Relaxed structures: In0.1875Ga0.8125As0.5625P0.4375/In0.25Al0.75P on GaAs(001)

Each layer is strained to the substrate's lattice, and an alloy is one quasirandom cell.

A superlattice of the two layers (Al17As13Ga20In11P35), relaxed in r2SCAN:
96
Lattice="7.9917 0 0 0 7.9917 0 0 0 33.2869" pbc="T T T"
Ga 4.024 3.995 0.746
Ga 7.959 3.986 0.743
In 0.021 0.01 0.768
Ga 3.992 7.986 0.778
As 2.014 3.99 2.13
As 5.976 3.984 2.188
P 2.102 7.984 2.213
As 5.909 0.001 2.264
Ga 2.078 1.968 3.543
Ga 5.927 2.01 3.626
Ga 2.04 6.008 3.559
Ga 5.97 5.97 3.602
P 0.003 5.928 4.838
As 0.022 2.056 4.902
P 4.009 5.996 4.938
P 3.983 1.978 4.986
Ga 4.001 4.008 6.241
Ga 7.984 4.067 6.28
Ga 4.01 7.958 6.332
In 7.975 7.918 6.387
As 2.022 4.102 7.631
As 5.962 4.012 7.708
P 2.114 7.876 7.73
P 5.878 7.978 7.812
In 2.03 1.983 9.105
Ga 5.942 1.975 9.122
Ga 2.092 6.005 9.144
Ga 5.909 6.019 9.159
As 0.014 5.939 10.462
As 7.898 2.063 10.558
P 3.99 6.005 10.579
As 4.071 1.981 10.678
Ga 4.006 4.069 11.945
Ga 7.983 4.028 11.977
Ga 3.974 7.913 12.032
In 0.041 7.969 12.073
As 2.027 4.015 13.372
As 5.968 4.041 13.379
P 2.119 7.969 13.51
As 5.894 7.953 13.517
Ga 2.101 1.991 14.787
Ga 5.909 2.039 14.788
Ga 2.046 5.996 14.852
Ga 5.965 5.954 14.891
As 7.989 2.097 16.072
P 0.004 5.903 16.122
P 4.016 2.018 16.22
P 4.01 5.979 16.25
Al 4.034 0.008 17.545
Al 4.018 3.994 17.567
Al 7.97 4.03 17.556
In 7.95 7.973 17.557
P 1.994 3.999 18.799
P 2.101 0.006 18.868
P 5.995 3.994 18.95
P 5.888 0.011 19.038
Al 5.979 2.017 20.348
Al 5.973 5.983 20.314
In 2.008 2.018 20.357
In 2.018 5.982 20.355
P 7.873 5.997 21.732
P 4.096 2.011 21.796
P 7.888 2.001 21.772
P 4.117 5.986 21.769
Al 4.039 4.013 23.074
Al 7.938 4.016 23.064
Al 4.043 7.979 23.076
Al 7.941 7.977 23.065
P 2.001 4.096 24.298
P 1.993 7.896 24.317
P 5.98 3.998 24.435
P 5.996 0.002 24.453
Al 2.009 5.983 25.737
Al 5.981 5.984 25.75
In 2.013 2.011 25.752
Al 5.979 2.011 25.753
P 7.978 5.899 27.031
P 7.877 2.094 27.124
P 4.01 6.003 27.101
P 4.11 1.989 27.196
Al 4.041 4.016 28.45
Al 7.929 4.018 28.48
Al 4.047 7.971 28.491
In 7.929 7.969 28.496
P 2.005 4 29.652
P 2.095 7.989 29.788
P 5.962 4.018 29.892
P 5.885 7.975 30.01
In 2.036 2.044 31.239
In 2.029 5.949 31.247
Al 5.954 2.028 31.27
Al 5.958 5.967 31.301
P 7.903 2.092 32.614
P 7.906 5.899 32.641
P 4.082 2.002 32.734
P 4.077 5.986 32.741
